Relaxed point defects in BeGeAsP (Cc)

Each is one defect in a periodic cell, named by the atoms that it adds and removes. Nearby atoms may have rearranged, and its site needn't be the most stable one. Unless it was free, the lattice is the bulk crystal's, which may come from another functional.

Li in place of one Be atom (As32Be31Ge32LiP32, charge -1), relaxed in r2SCAN:
128
Lattice="-14.9692 0 0.001 0 -14.9707 0 -7.4749 -7.4854 10.6111" pbc="T T T"
Be -7.48 -13.962 0.005
Li -14.969 -13.923 0.006
Ge -14.869 -10.323 0.037
Ge -7.387 -10.334 0.007
Be -11.221 -10.224 0.006
Be -3.732 -10.223 0.007
Ge -11.131 -6.593 0.002
Ge -3.645 -6.592 0.001
Be -14.962 -6.477 0.006
Be -7.478 -6.478 0.004
Ge -14.874 -2.861 0.029
Ge -7.387 -2.851 0.006
Be -11.223 -2.735 0.005
Be -3.733 -2.734 0.003
As -7.535 -15.799 1.322
P -7.335 -12.257 1.341
As -11.279 -12.064 1.316
As -3.788 -12.062 1.318
P -11.08 -8.513 1.34
P -3.59 -8.512 1.342
As -15.022 -8.285 1.321
As -7.537 -8.312 1.325
P -14.82 -4.791 1.339
P -7.335 -4.773 1.344
As -11.279 -4.573 1.324
As -3.791 -4.572 1.321
P -11.077 -1.026 1.335
P -3.589 -1.022 1.333
As -15.028 -15.861 1.357
P -14.8 -12.147 1.442
Ge -13.01 -15.885 2.649
Be -16.827 -15.98 2.665
Be -9.349 -15.969 2.655
Ge -5.507 -15.871 2.653
Be -13.069 -12.201 2.691
Be -5.598 -12.224 2.653
Ge -16.734 -12.097 2.67
Ge -9.261 -12.131 2.656
Be -16.827 -8.473 2.663
Be -9.349 -8.484 2.659
Ge -13.001 -8.385 2.661
Ge -5.512 -8.384 2.66
Be -13.091 -4.741 2.661
Be -5.6 -4.737 2.66
Ge -16.738 -4.642 2.662
Ge -9.257 -4.646 2.664
P -16.684 -17.683 3.985
P -9.203 -17.687 3.986
As -16.893 -14.136 3.975
As -9.41 -14.148 3.984
P -12.944 -13.953 3.981
P -5.459 -13.945 3.982
As -13.146 -10.398 3.998
As -5.664 -10.404 3.982
P -16.703 -10.188 4.001
P -9.202 -10.204 3.984
As -16.896 -6.655 3.988
As -9.409 -6.665 3.986
P -12.944 -6.459 3.985
P -5.462 -6.457 3.986
As -13.142 -2.916 3.983
As -5.665 -2.915 3.983
Ge -18.601 -17.822 5.304
Ge -11.13 -17.822 5.308
Be -14.95 -17.705 5.306
Be -7.47 -17.713 5.312
Ge -14.868 -14.076 5.304
Ge -7.383 -14.083 5.309
Be -18.695 -13.966 5.309
Be -11.219 -13.965 5.311
Ge -18.611 -10.326 5.318
Ge -11.126 -10.332 5.308
Be -14.963 -10.218 5.312
Be -7.471 -10.219 5.309
Ge -14.868 -6.59 5.311
Ge -7.384 -6.596 5.316
Be -18.699 -6.472 5.315
Be -11.217 -6.483 5.312
As -15.013 -19.538 6.625
As -7.523 -19.545 6.634
P -14.812 -15.997 6.645
P -7.329 -16.004 6.649
As -18.757 -15.803 6.627
As -11.27 -15.801 6.629
P -18.559 -12.257 6.645
P -11.072 -12.255 6.645
As -15.018 -12.057 6.627
As -7.531 -12.059 6.625
P -14.814 -8.513 6.645
As -18.758 -8.312 6.627
As -11.279 -8.326 6.619
P -18.552 -4.758 6.639
P -11.077 -4.766 6.634
P -7.335 -8.518 6.65
Be -9.362 -19.705 7.941
Be -16.819 -19.711 7.959
Ge -20.46 -19.633 7.969
Ge -12.994 -19.617 7.963
Be -20.564 -15.978 7.97
Be -13.08 -15.97 7.964
Ge -16.734 -15.873 7.964
Ge -9.25 -15.882 7.972
Be -16.828 -12.22 7.964
Be -9.341 -12.222 7.965
Ge -20.479 -12.128 7.968
Ge -12.994 -12.126 7.962
Be -20.55 -8.49 7.95
Be -13.086 -8.476 7.963
Ge -16.733 -8.382 7.963
Ge -9.274 -8.387 7.956
P -9.298 -21.428 9.205
As -20.559 -6.681 9.241
P -16.659 -21.427 9.289
As -16.887 -17.891 9.289
As -9.397 -17.897 9.299
P -20.428 -17.697 9.297
P -12.939 -17.69 9.292
As -20.633 -14.15 9.288
As -13.148 -14.146 9.286
P -16.682 -13.942 9.287
P -9.195 -13.945 9.288
As -16.889 -10.399 9.291
As -9.402 -10.405 9.291
P -20.43 -10.204 9.294
P -12.941 -10.199 9.288
As -13.174 -6.66 9.292
Ge -18.59 -21.566 10.588
Ge -11.134 -21.563 10.585

One interstitial H atom (As12Be12Ge12HP12, charge +1), loosely relaxed in r2SCAN:
49
Lattice="3.7375 -7.4854 -5.3055 3.7471 -7.4854 5.305 -7.4846 -7.4854 0.0005" pbc="T T T"
As -0.052 -12.04 -3.987
P 0.142 -8.501 -3.976
As 3.662 -8.327 -3.941
P -3.634 -12.004 -3.841
Ge -1.769 -15.857 -2.655
Ge -1.777 -8.357 -2.652
Be -1.812 -12.269 -2.642
Ge 1.966 -12.099 -2.644
Be 1.847 -8.467 -2.636
Ge 1.869 -4.566 -2.561
As -1.949 -10.391 -1.355
As -1.936 -17.878 -1.343
As 1.815 -14.118 -1.328
P -1.726 -13.946 -1.311
P 2.009 -10.175 -1.316
P -5.496 -10.137 -1.27
As 1.814 -6.634 -1.323
P -1.718 -6.442 -1.316
Be 0.025 -21.78 -0.204
Ge 0.084 -17.672 -0.034
Be 3.747 -17.703 0.005
Ge -3.648 -14.055 0.011
Ge 3.834 -14.066 0.013
Be 0.007 -13.928 0.007
Ge 0.082 -10.317 -0.011
Be -3.743 -10.216 0.009
Be 3.743 -10.21 -0.003
Ge -3.625 -6.578 0.014
Be 0.002 -6.475 0.01
Ge 0.066 -2.843 0.026
H -0.447 -20.386 0.507
As -0.065 -15.718 1.343
P 0.142 -12.22 1.33
As -3.806 -12.033 1.323
As 3.669 -12.029 1.314
P -3.585 -8.501 1.332
P 3.893 -8.5 1.322
As -0.08 -8.299 1.312
P 0.146 -4.765 1.339
Be -1.873 -15.962 2.65
Ge -1.785 -12.084 2.647
Ge 1.951 -8.407 2.616
Be 1.887 -4.744 2.649
Be 1.868 -12.231 2.652
Be -1.863 -8.469 2.662
As -1.871 -14.116 3.946
P 1.995 -6.481 3.948
As 1.81 -10.402 3.966
P -1.711 -10.171 3.991

One interstitial H atom (As12Be12Ge12HP12, charge -1), loosely relaxed in r2SCAN:
49
Lattice="3.7375 -7.4854 -5.3055 3.7471 -7.4854 5.305 -7.4846 -7.4854 0.0005" pbc="T T T"
P -3.612 -12.246 -3.962
As -0.066 -12.048 -3.964
P 0.115 -8.505 -3.966
As 3.654 -8.313 -3.968
Ge -1.785 -15.853 -2.654
Ge -1.768 -8.375 -2.65
Ge 1.922 -4.635 -2.664
Be -1.882 -12.224 -2.642
Ge 1.95 -12.147 -2.626
Be 1.836 -8.512 -2.645
As -1.928 -17.89 -1.36
P 2.012 -17.681 -1.303
As 1.804 -14.151 -1.295
P -1.744 -13.932 -1.318
As -1.933 -10.385 -1.341
P -5.485 -10.199 -1.32
P 2.009 -10.209 -1.311
As 1.808 -6.662 -1.338
P -1.706 -6.459 -1.306
Ge 3.975 -14.107 -0.091
Be 0.058 -21.459 0.049
Ge 0.083 -17.812 0.005
Be 3.731 -17.71 0.035
Ge -3.655 -14.076 0.002
Be -0.016 -13.973 0.002
Ge 0.084 -10.33 0.011
Be 3.748 -10.276 -0.013
Be -3.728 -10.188 -0.038
Ge -3.619 -6.574 0.013
Be 0.016 -6.499 0.016
Ge 0.074 -2.843 0
As -0.067 -15.794 1.337
P 0.146 -12.255 1.338
As 3.657 -12.084 1.302
As -3.77 -11.993 1.255
P 3.905 -8.567 1.275
P -3.588 -8.507 1.325
As -0.069 -8.316 1.345
P 0.14 -4.765 1.333
Be -1.882 -15.99 2.647
Ge 1.99 -8.433 2.622
Be 1.908 -4.681 2.578
Be 1.887 -12.243 2.662
Ge -1.782 -12.111 2.656
Be -1.881 -8.481 2.68
H -3.917 -14.01 2.811
P 2.431 -6.433 3.707
As -1.882 -14.146 3.99
As 1.791 -10.413 3.984

One interstitial H atom (As12Be12Ge12HP12, atomic moments summing to 0.6 μB), loosely relaxed in r2SCAN:
49
Lattice="3.7375 -7.4854 -5.3055 3.7471 -7.4854 5.305 -7.4846 -7.4854 0.0005" pbc="T T T"
P -3.6 -12.251 -3.967
As -0.06 -12.054 -3.977
P 0.151 -8.522 -3.981
As 3.663 -8.322 -3.957
Ge -1.775 -15.857 -2.659
Be -1.871 -12.237 -2.651
Ge -1.773 -8.367 -2.665
Ge 1.957 -12.122 -2.644
Be 1.855 -8.506 -2.636
Ge 1.959 -4.629 -2.647
As -1.916 -17.89 -1.362
As -1.919 -10.391 -1.365
As 1.819 -14.152 -1.339
P -1.724 -13.939 -1.317
P -5.474 -10.19 -1.321
P 2.016 -10.207 -1.309
As 1.819 -6.657 -1.336
P -1.693 -6.461 -1.318
Ge 0.087 -17.817 0.007
Be 3.741 -17.726 0.012
Ge -3.648 -14.066 0.005
Ge 3.835 -14.071 0.01
Be -0.01 -13.972 0.011
Ge 0.084 -10.335 -0.002
Be -3.716 -10.183 -0.045
Be 3.764 -10.249 -0.026
Ge -3.604 -6.582 0.004
Be 0.023 -6.497 0.009
Ge 0.09 -2.837 -0.002
Be 0.046 -21.473 0.065
As -0.066 -15.789 1.327
P 0.145 -12.257 1.332
As -3.78 -11.983 1.256
As 3.691 -12.043 1.318
P 3.901 -8.555 1.284
P -3.582 -8.507 1.323
As -0.073 -8.32 1.325
P 0.138 -4.763 1.32
Ge 1.971 -8.456 2.606
Be 1.888 -4.681 2.575
Be -1.892 -15.978 2.657
Be 1.873 -12.259 2.651
Ge -1.79 -12.119 2.657
Be -1.871 -8.506 2.663
H -4.007 -13.998 2.883
P 2.35 -6.456 3.752
As -1.883 -14.144 4.011
As 1.814 -10.43 3.971
P -1.721 -10.204 3.999

Si in place of one P atom (As32Be32Ge32P31Si, charge -1), relaxed in r2SCAN:
128
Lattice="-14.9692 0 0.001 0 -14.9707 0 -7.4749 -7.4854 10.6111" pbc="T T T"
Ge -3.637 -14.06 0.004
Ge -14.856 -10.377 0.034
Be -3.724 -10.229 0
Be -14.966 -6.481 0.001
Ge -14.872 -2.86 0.011
Be -11.224 -2.734 0
Be -3.73 -2.73 0.001
As -15.025 -15.801 1.303
As -7.534 -15.798 1.314
Si -14.751 -12.335 1.338
P -7.322 -12.26 1.333
As -3.796 -12.052 1.335
As -11.275 -12.05 1.326
P -11.082 -8.513 1.334
P -3.589 -8.514 1.335
As -15.025 -8.31 1.296
As -7.534 -8.314 1.315
P -14.818 -4.784 1.335
P -7.338 -4.772 1.335
As -11.279 -4.574 1.315
As -3.796 -4.571 1.315
P -11.08 -1.025 1.332
P -3.591 -1.021 1.334
Be -9.347 -15.963 2.649
Ge -13.005 -15.866 2.649
Be -5.6 -12.223 2.647
Ge -16.702 -12.121 2.627
Ge -9.247 -12.13 2.64
Be -9.348 -8.486 2.649
Ge -13.014 -8.393 2.646
Be -16.829 -15.951 2.657
Ge -5.511 -15.868 2.654
Be -13.032 -12.238 2.699
Be -16.82 -8.485 2.653
Ge -5.511 -8.388 2.654
Be -13.088 -4.744 2.655
Be -5.604 -4.738 2.654
Ge -16.741 -4.642 2.653
Ge -9.259 -4.644 2.657
P -16.683 -17.681 3.974
P -9.203 -17.683 3.976
As -16.914 -14.129 3.978
As -9.409 -14.143 3.975
P -12.928 -13.959 4.001
P -5.459 -13.941 3.979
As -13.154 -10.41 3.978
As -5.669 -10.404 3.98
P -16.702 -10.207 3.982
P -9.206 -10.205 3.976
As -16.896 -6.66 3.976
As -9.411 -6.665 3.977
P -12.945 -6.466 3.979
P -5.462 -6.459 3.98
As -13.151 -2.917 3.973
As -5.664 -2.916 3.978
Ge -18.603 -17.819 5.304
Ge -11.127 -17.82 5.302
Be -14.955 -17.702 5.304
Be -7.472 -17.703 5.304
Ge -14.878 -14.08 5.291
Ge -7.384 -14.082 5.301
Be -18.696 -13.968 5.309
Be -11.209 -13.972 5.315
Ge -18.607 -10.329 5.303
Ge -11.134 -10.328 5.301
Be -14.967 -10.22 5.299
Be -7.477 -10.22 5.3
Ge -14.868 -6.592 5.304
Ge -7.386 -6.591 5.307
Be -18.698 -6.478 5.305
Be -11.217 -6.478 5.307
As -15.013 -19.539 6.621
As -7.528 -19.538 6.621
P -14.813 -15.994 6.641
P -7.333 -15.998 6.641
As -18.76 -15.797 6.621
As -11.269 -15.799 6.621
P -18.559 -12.254 6.638
P -11.071 -12.253 6.64
As -15.021 -12.06 6.617
As -7.53 -12.059 6.618
P -14.812 -8.514 6.641
P -7.334 -8.517 6.638
As -18.758 -8.315 6.623
As -11.273 -8.315 6.621
P -18.557 -4.771 6.638
P -11.068 -4.77 6.641
Be -20.561 -8.486 7.948
Be -16.823 -19.708 7.956
Be -9.337 -19.699 7.965
Ge -20.475 -19.603 7.963
Ge -12.99 -19.61 7.958
Be -20.563 -15.969 7.951
Be -13.08 -15.966 7.956
Ge -16.737 -15.878 7.957
Ge -9.256 -15.885 7.965
Be -16.827 -12.223 7.956
Be -9.341 -12.22 7.958
Ge -20.477 -12.128 7.958
Ge -12.997 -12.124 7.952
Be -13.08 -8.477 7.958
Ge -16.735 -8.385 7.958
Ge -9.259 -8.381 7.957
P -16.684 -21.428 9.284
P -9.194 -21.431 9.278
As -16.89 -17.892 9.288
As -9.383 -17.883 9.295
P -20.433 -17.669 9.274
P -12.933 -17.683 9.285
As -20.636 -14.147 9.279
As -13.145 -14.142 9.281
P -16.684 -13.946 9.281
P -9.197 -13.944 9.276
As -16.892 -10.403 9.285
As -9.401 -10.401 9.283
P -20.429 -10.203 9.285
P -12.936 -10.199 9.285
As -20.619 -6.674 9.258
As -13.138 -6.658 9.283
Ge -18.611 -21.554 10.611
Be -7.464 -21.501 10.561
Be -14.948 -21.447 10.605
Ge -14.857 -17.822 10.607
Be -18.706 -17.704 10.603
Ge -18.609 -14.08 10.605
Ge -11.116 -14.078 10.607
Be -14.953 -13.964 10.607
Ge -14.862 -10.334 10.607

Te in place of one P atom (As12Be12Ge12P11Te, charge -1), relaxed in r2SCAN:
48
Lattice="3.7375 -7.4854 -5.3055 3.7471 -7.4854 5.305 -7.4846 -7.4854 0.0005" pbc="T T T"
As 0.012 -12.055 -3.986
P 0.155 -8.513 -3.978
As 3.656 -8.265 -3.974
Te -3.759 -12.239 -3.868
Ge -1.777 -15.84 -2.688
Be 1.88 -8.537 -2.662
Be -1.713 -12.241 -2.595
Ge 2.036 -12.151 -2.642
Ge -1.765 -8.381 -2.645
Ge 0.931 -4.692 -1.887
As -1.911 -17.855 -1.373
As 1.823 -14.178 -1.351
P -1.672 -13.954 -1.306
As -1.901 -10.4 -1.325
P -5.454 -10.156 -1.296
P 2.048 -10.206 -1.333
As 1.865 -6.835 -1.27
P -1.698 -6.438 -1.327
Be 0.035 -21.559 -0.108
Ge 0.149 -17.694 -0.106
Be 3.756 -17.704 -0.002
Ge -3.61 -14.1 -0.006
Ge 3.851 -14.074 -0.008
Be 0.042 -13.95 0.009
Ge 0.119 -10.312 0.003
Be -3.74 -10.222 -0.007
Be 3.774 -10.216 -0.02
Ge -3.631 -6.595 -0.02
Be 0.044 -6.5 0.006
Ge 0.113 -2.793 0.021
As 3.625 -12.037 1.242
As -0.031 -15.75 1.307
P 0.132 -12.235 1.322
As -3.804 -12.06 1.299
P -3.582 -8.508 1.319
P 3.919 -8.525 1.334
As -0.069 -8.309 1.333
P 0.174 -4.757 1.311
Be -1.833 -16.016 2.626
Be 1.852 -12.219 2.616
Ge -1.79 -12.124 2.636
Be -1.857 -8.494 2.634
Ge 1.968 -8.379 2.641
Be 1.886 -4.741 2.635
As -1.887 -14.176 3.91
P -1.671 -10.173 3.922
As 1.829 -10.376 3.971
P 2.031 -6.454 3.953

Te in place of one P atom (As32Be32Ge32P31Te, charge +1), relaxed in r2SCAN:
128
Lattice="-14.9692 0 0.001 0 -14.9707 0 -7.4749 -7.4854 10.6111" pbc="T T T"
Ge -11.119 -14.077 0.008
Ge -7.389 -10.329 0
Be -11.207 -10.206 0.001
Be -7.479 -6.473 0
Ge -7.388 -2.849 0
Be -11.219 -2.737 0
As -15.025 -15.839 1.321
As -7.537 -15.797 1.314
Te -14.807 -12.253 1.337
P -7.331 -12.255 1.329
As -3.85 -12.052 1.289
As -11.233 -12.046 1.32
P -11.067 -8.504 1.332
P -3.599 -8.504 1.334
As -15.023 -8.253 1.338
As -7.535 -8.309 1.315
P -14.82 -4.771 1.339
P -7.336 -4.769 1.336
As -11.279 -4.569 1.319
As -3.797 -4.569 1.316
P -11.07 -1.031 1.334
P -3.599 -1.033 1.337
Ge -12.99 -15.887 2.65
Be -9.34 -15.963 2.654
Be -1.872 -15.98 2.65
Ge -5.521 -15.869 2.655
Be -5.625 -12.224 2.656
Ge -9.228 -12.125 2.663
Be -9.34 -8.476 2.655
Be -1.879 -8.476 2.653
Ge -12.98 -8.382 2.653
Ge -5.518 -8.38 2.657
Be -13.086 -4.74 2.652
Be -5.606 -4.735 2.652
Ge -16.746 -4.646 2.651
Ge -9.256 -4.642 2.655
Be -12.876 -12.221 2.804
Ge -1.983 -12.132 2.8
P -16.689 -17.692 3.981
P -9.202 -17.683 3.976
As -16.911 -14.192 4.024
As -9.407 -14.143 3.978
P -12.929 -13.983 4.014
P -5.462 -13.941 3.979
As -13.132 -10.382 4.012
As -5.669 -10.4 3.977
P -16.714 -10.176 4.015
P -9.196 -10.194 3.981
As -16.893 -6.659 3.981
As -9.413 -6.659 3.978
P -12.947 -6.458 3.98
P -5.458 -6.453 3.978
As -13.154 -2.923 3.981
As -5.669 -2.915 3.977
Ge -18.613 -17.818 5.302
Ge -11.123 -17.818 5.299
Be -14.96 -17.706 5.305
Be -7.473 -17.699 5.299
Ge -14.866 -14.074 5.327
Ge -7.383 -14.072 5.302
Be -18.719 -13.967 5.326
Be -11.198 -13.967 5.321
Ge -18.635 -10.319 5.333
Ge -11.105 -10.324 5.323
Be -14.96 -10.224 5.317
Be -7.47 -10.217 5.304
Ge -14.869 -6.592 5.307
Ge -7.383 -6.595 5.296
Be -18.701 -6.473 5.304
Be -11.215 -6.475 5.304
As -15.018 -19.541 6.621
As -7.535 -19.54 6.609
P -14.816 -16.003 6.645
P -7.329 -15.992 6.633
As -18.753 -15.799 6.621
As -11.283 -15.797 6.615
P -18.561 -12.252 6.647
P -11.069 -12.254 6.644
As -15.018 -12.051 6.633
As -7.53 -12.052 6.619
P -14.816 -8.513 6.642
P -7.328 -8.512 6.637
As -18.76 -8.299 6.631
As -11.277 -8.307 6.624
P -18.555 -4.767 6.639
P -11.075 -4.767 6.637
Be -9.337 -19.711 7.942
Ge -20.483 -19.607 7.94
Be -5.589 -15.94 7.934
Ge -9.261 -15.845 7.932
Be -20.562 -8.491 7.947
Ge -9.258 -8.403 7.943
Be -16.826 -19.709 7.958
Ge -12.996 -19.612 7.954
Be -13.084 -15.962 7.96
Ge -16.736 -15.867 7.964
Be -16.83 -12.22 7.964
Be -9.337 -12.221 7.957
Ge -20.481 -12.122 7.961
Ge -12.99 -12.126 7.963
Be -13.085 -8.482 7.959
Ge -16.736 -8.386 7.963
As -9.435 -17.867 9.241
P -20.382 -17.657 9.242
P -16.682 -21.427 9.285
P -9.221 -21.446 9.255
As -16.885 -17.888 9.28
P -12.944 -17.686 9.28
As -20.632 -14.138 9.281
As -13.15 -14.144 9.283
P -16.682 -13.939 9.284
P -9.199 -13.938 9.282
As -16.89 -10.401 9.286
As -9.409 -10.407 9.283
P -20.424 -10.199 9.286
P -12.941 -10.199 9.285
As -20.594 -6.669 9.251
As -13.154 -6.657 9.279
Be -7.474 -21.648 10.47
Ge -7.381 -17.603 10.451
Ge -11.131 -21.577 10.606
Be -14.954 -21.449 10.61
Be -11.217 -17.684 10.608
Ge -18.605 -14.067 10.605
Ge -11.124 -14.07 10.604
Be -22.436 -13.936 10.605
Ge -22.348 -10.355 10.603
Be -11.213 -10.222 10.609

Te in place of one P atom (As12Be12Ge12P11Te, charge +1), loosely relaxed in HSE06:
48
Lattice="3.7375 -7.4854 -5.3055 3.7471 -7.4854 5.305 -7.4846 -7.4854 0.0005" pbc="T T T"
Te -3.581 -12.256 -3.987
As -0.008 -12.051 -3.986
P 0.149 -8.513 -3.98
As 3.656 -8.332 -3.982
Ge -1.78 -15.856 -2.681
Be 1.863 -8.493 -2.651
Ge 1.997 -12.128 -2.637
Ge -1.757 -8.385 -2.639
Be -1.654 -12.232 -2.515
Ge 1.765 -4.639 -2.516
As -1.949 -17.874 -1.375
As 1.82 -14.15 -1.335
P -1.698 -13.976 -1.289
As -1.907 -10.389 -1.306
P -5.482 -10.175 -1.29
P 2.032 -10.194 -1.324
As 1.803 -6.697 -1.296
P -1.708 -6.454 -1.32
Ge 0.109 -17.611 -0.157
Be 0.001 -21.657 -0.148
Be 3.762 -17.714 0.004
Ge -3.635 -14.068 0.013
Ge 3.845 -14.085 -0.006
Be 0.03 -13.961 0.021
Ge 0.12 -10.316 0.006
Be -3.733 -10.235 0.007
Be 3.752 -10.219 0
Ge -3.627 -6.592 -0.007
Be 0.001 -6.503 0.021
Ge 0.083 -2.86 0.02
As -0.043 -15.751 1.347
P 0.146 -12.238 1.324
As 3.629 -12.052 1.3
As -3.803 -12.046 1.32
P -3.586 -8.508 1.319
P 3.895 -8.512 1.324
As -0.054 -8.308 1.32
P 0.164 -4.781 1.333
Be -1.861 -15.996 2.632
Ge -1.777 -12.125 2.637
Be -1.847 -8.48 2.631
Ge 1.964 -8.4 2.639
Be 1.892 -4.754 2.641
Be 1.853 -12.241 2.655
As -1.882 -14.161 3.934
P -1.665 -10.18 3.941
P 2.008 -6.473 3.947
As 1.822 -10.41 3.967

Te in place of one P atom (As12Be12Ge12P11Te, charge -1), loosely relaxed in HSE06:
48
Lattice="3.7375 -7.4854 -5.3055 3.7471 -7.4854 5.305 -7.4846 -7.4854 0.0005" pbc="T T T"
As -0.007 -12.056 -3.99
P 0.159 -8.518 -3.984
As 3.663 -8.267 -3.972
Te -3.763 -12.217 -3.881
Ge -1.775 -15.838 -2.671
Be 1.885 -8.533 -2.667
Ge -1.76 -8.373 -2.652
Be -1.725 -12.237 -2.594
Ge 2.022 -12.157 -2.648
Ge 0.935 -4.684 -1.879
As -1.925 -17.864 -1.379
As 1.831 -14.182 -1.348
P -1.671 -13.947 -1.298
As -1.9 -10.393 -1.328
P 2.045 -10.21 -1.345
P -5.446 -10.143 -1.304
As 1.859 -6.843 -1.261
P -1.692 -6.436 -1.335
Be 0.028 -21.554 -0.097
Ge 0.136 -17.685 -0.112
Be 3.766 -17.711 -0.009
Ge -3.609 -14.098 0.004
Ge 3.851 -14.073 0.002
Be 0.048 -13.966 0.01
Ge 0.126 -10.315 0.005
Be -3.736 -10.225 -0.009
Be 3.765 -10.214 -0.024
Ge -3.616 -6.597 -0.016
Be 0.038 -6.506 0.012
Ge 0.12 -2.798 0.022
As 3.631 -12.035 1.234
As -0.032 -15.757 1.317
P 0.14 -12.243 1.313
As -3.808 -12.056 1.301
P -3.587 -8.51 1.321
P 3.918 -8.525 1.334
As -0.079 -8.317 1.334
P 0.172 -4.76 1.314
Be -1.834 -15.991 2.632
Be 1.861 -12.216 2.608
Ge -1.781 -12.124 2.624
Be -1.862 -8.502 2.639
Ge 1.966 -8.381 2.631
Be 1.885 -4.75 2.636
As -1.888 -14.159 3.929
P -1.671 -10.185 3.926
As 1.839 -10.377 3.966
P 2.024 -6.462 3.957

Te in place of one P atom (As12Be12Ge12P11Te, atomic moments summing to 0.3 μB), loosely relaxed in HSE06:
48
Lattice="3.7375 -7.4854 -5.3055 3.7471 -7.4854 5.305 -7.4846 -7.4854 0.0005" pbc="T T T"
Te -3.588 -12.297 -3.973
As -0.025 -12.037 -3.976
P 0.143 -8.523 -3.973
As 3.634 -8.315 -3.971
Ge -1.792 -15.855 -2.671
Ge 1.99 -12.135 -2.627
Be 1.85 -8.497 -2.643
Ge -1.774 -8.383 -2.637
Be -1.668 -12.233 -2.506
Ge 1.748 -4.642 -2.503
As -1.962 -17.878 -1.374
As 1.802 -14.163 -1.329
P -1.703 -13.967 -1.278
As -1.917 -10.394 -1.301
P -5.486 -10.16 -1.282
P 2.024 -10.186 -1.316
As 1.788 -6.718 -1.29
P -1.718 -6.445 -1.313
Be -0.013 -21.667 -0.146
Ge 0.099 -17.604 -0.127
Be 3.742 -17.711 0.011
Ge -3.646 -14.064 0.024
Ge 3.835 -14.081 0.008
Be 0.018 -13.954 0.027
Ge 0.112 -10.315 0.025
Be -3.745 -10.232 0.011
Be 3.742 -10.215 0.002
Ge -3.641 -6.591 0.007
Be -0.012 -6.497 0.023
Ge 0.078 -2.855 0.035
P 0.137 -12.243 1.334
As -3.814 -12.034 1.328
As 3.607 -12.033 1.3
P -3.592 -8.516 1.325
P 3.886 -8.517 1.329
As -0.073 -8.293 1.324
P 0.161 -4.788 1.335
As -0.064 -15.727 1.352
Be -1.872 -16.001 2.637
Be -1.859 -8.476 2.638
Ge 1.949 -8.404 2.649
Be 1.883 -4.751 2.648
Be 1.842 -12.239 2.662
Ge -1.788 -12.121 2.659
As -1.902 -14.181 3.933
P -1.677 -10.159 3.949
As 1.804 -10.42 3.978
P 2.002 -6.466 3.951

Rh in place of one Ge atom (As12Be12Ge11P12Rh, charge -1), loosely relaxed in r2SCAN:
48
Lattice="3.7375 -7.4854 -5.3055 3.7471 -7.4854 5.305 -7.4846 -7.4854 0.0005" pbc="T T T"
As -0.094 -12.055 -3.978
P 0.14 -8.552 -3.97
As 3.651 -8.323 -3.972
P -3.765 -12.259 -3.884
Ge -1.797 -15.859 -2.652
Be -1.951 -12.255 -2.66
Ge 1.965 -12.167 -2.663
Ge -1.792 -8.387 -2.657
Be 1.875 -8.671 -2.635
Rh 2.017 -4.639 -2.374
As 1.776 -6.825 -1.481
P -5.446 -10.042 -1.405
As -1.926 -17.884 -1.334
P 1.987 -17.653 -1.317
As 1.824 -14.162 -1.316
P -1.747 -13.943 -1.31
As -1.933 -10.409 -1.335
P 2.066 -10.308 -1.261
P -1.744 -6.461 -1.32
Ge -3.728 -14.099 -0.055
Ge 0.15 -2.818 -0.054
Be 3.723 -17.729 -0.012
Be -0.003 -13.968 -0.004
Ge 0.099 -10.347 0
Be -3.776 -10.194 -0.023
Ge -3.676 -6.579 0.001
Be 0 -6.5 -0.04
Be -0.068 -21.427 0.064
Ge 0.069 -17.84 0.053
Ge 3.845 -14.055 0.064
Be 3.809 -10.264 0.069
As -0.076 -15.773 1.332
P 0.163 -12.254 1.342
As -3.831 -12.051 1.288
P -3.602 -8.498 1.333
P 3.885 -8.498 1.334
As -0.059 -8.314 1.316
P 0.155 -4.77 1.278
As 3.873 -12.062 1.476
Ge -1.798 -12.077 2.645
Be 1.862 -4.754 2.644
Be -1.898 -15.833 2.672
Be 1.905 -12.23 2.666
Be -1.879 -8.479 2.662
Ge 1.961 -8.378 2.656
As -1.977 -14.045 4.007
As 1.821 -10.401 3.978
P 2 -6.457 3.993

Rh in place of one Ge atom (As12Be12Ge11P12Rh, charge +1), loosely relaxed in r2SCAN:
48
Lattice="3.7375 -7.4854 -5.3055 3.7471 -7.4854 5.305 -7.4846 -7.4854 0.0005" pbc="T T T"
P -3.601 -12.241 -3.992
As -0.068 -12.048 -3.983
P 0.139 -8.525 -3.966
As 3.669 -8.312 -3.974
Ge -1.793 -15.857 -2.648
Be -1.901 -12.248 -2.639
Ge 1.952 -12.118 -2.638
Be 1.855 -8.527 -2.648
Ge -1.789 -8.392 -2.644
Rh 2.062 -4.654 -2.637
P -5.501 -10.261 -1.363
As 1.79 -6.654 -1.352
As -1.943 -17.885 -1.341
As 1.807 -14.136 -1.312
P -1.733 -13.942 -1.31
As -1.931 -10.413 -1.329
P 2.03 -10.219 -1.264
P -1.742 -6.466 -1.317
Be -0.05 -21.481 0.013
Ge 0.075 -17.794 -0.013
Be 3.719 -17.714 0.008
Ge -3.668 -14.055 0.01
Ge 3.835 -14.07 0.033
Be -0.008 -13.967 0.013
Ge 0.084 -10.343 0.016
Be -3.757 -10.242 -0.004
Be 3.774 -10.21 0.036
Ge -3.665 -6.589 0.019
Be -0.052 -6.468 0.008
Ge 0.069 -2.857 0
As -0.066 -15.789 1.338
P 0.16 -12.262 1.345
As -3.812 -12.041 1.34
P -3.61 -8.522 1.322
P 3.869 -8.499 1.337
As -0.057 -8.315 1.319
P 0.139 -4.772 1.332
As 3.786 -12.044 1.425
Be -1.889 -15.986 2.635
Be 1.856 -12.236 2.691
Ge -1.783 -12.123 2.661
Be -1.893 -8.46 2.657
Ge 1.948 -8.375 2.667
Be 1.864 -4.754 2.66
As -1.944 -14.146 4.003
As 1.803 -10.406 3.976
P -1.714 -10.193 3.976
P 2.003 -6.453 3.994
